Relaxed structures: P4/mcc NbTe4(100) on P63/mmc Ho(0001)

1 cell of NbTe4(100) on 4 of Ho(0001), with [010] along [1-100]; the film is strained by +4.3% and −4.9% in the plane and +0.6% along its normal. The learned potential PET-MAD placed the film on the substrate, for up to three pairs of terminations. DFT then relaxed up to 6 Å on each side of the interface, with the rest of the substrate held and the rest of the film rigid, and the same atoms of each slab alone.

The interface (20 Ho, 4 Nb and 16 Te atoms), relaxed in r2SCAN+rVV10:
40
Lattice="0 6.2262 0 -7.1894 0 0 0 0 38.4" pbc="T T F"
Ho -5.392 1.025 7.003
Ho -1.797 1.025 7.003
Ho -3.594 4.138 7.003
Ho 0 4.138 7.003
Ho -3.594 2.072 9.76
Ho 0.001 2.072 9.76
Ho -5.391 5.186 9.76
Ho -1.797 5.186 9.76
Ho -5.392 1.038 12.633
Ho -1.797 1.038 12.633
Ho -3.595 4.151 12.633
Ho 0 4.151 12.633
Ho -5.391 5.178 15.27
Ho -1.798 5.22 15.309
Ho -3.565 2.054 15.567
Ho -0.028 2.053 15.566
Ho -7.133 4.363 17.982
Ho -3.657 4.36 17.987
Ho -5.393 1.108 18.311
Ho -1.798 1.427 18.634
Te -1.799 4.988 20.231
Te -5.4 3.3 20.285
Te -5.402 0.033 21.546
Te -1.81 2.119 21.773
Nb -6.966 4.131 22.604
Nb -3.843 4.13 22.607
Te -5.405 2.049 23.614
Te -1.81 5.996 23.577
Te -1.81 3.322 24.762
Te -5.405 4.967 24.815
Te -5.406 3.043 27.177
Te -1.809 5.082 27.18
Te -1.808 2.011 28.363
Te -5.402 6.111 28.364
Nb -3.602 4.064 29.277
Nb -0.01 4.066 29.277
Te -5.404 2.06 30.405
Te -1.809 6.074 30.412
Te -1.804 3.392 31.469
Te -5.4 4.735 31.474

The strained slab of P4/mcc NbTe4(100) alone (4 Nb and 16 Te atoms), relaxed in r2SCAN+rVV10:
20
Lattice="0 6.2262 0 -7.1894 0 0 0 0 24" pbc="T T F"
Te -5.407 3.359 6.604
Te -1.812 4.73 6.603
Te -1.812 2.041 7.652
Te -5.407 6.048 7.654
Nb -3.61 4.044 8.783
Nb -0.016 4.045 8.783
Te -5.408 1.982 9.707
Te -1.813 6.109 9.708
Te -1.814 3.066 10.874
Te -5.409 5.022 10.874
Te -5.426 3.025 13.071
Te -1.829 5.063 13.074
Te -1.828 1.993 14.258
Te -5.422 6.093 14.258
Nb -3.621 4.046 15.171
Nb -0.029 4.047 15.171
Te -5.424 2.042 16.3
Te -1.828 6.056 16.306
Te -1.824 3.373 17.364
Te -5.419 4.717 17.368
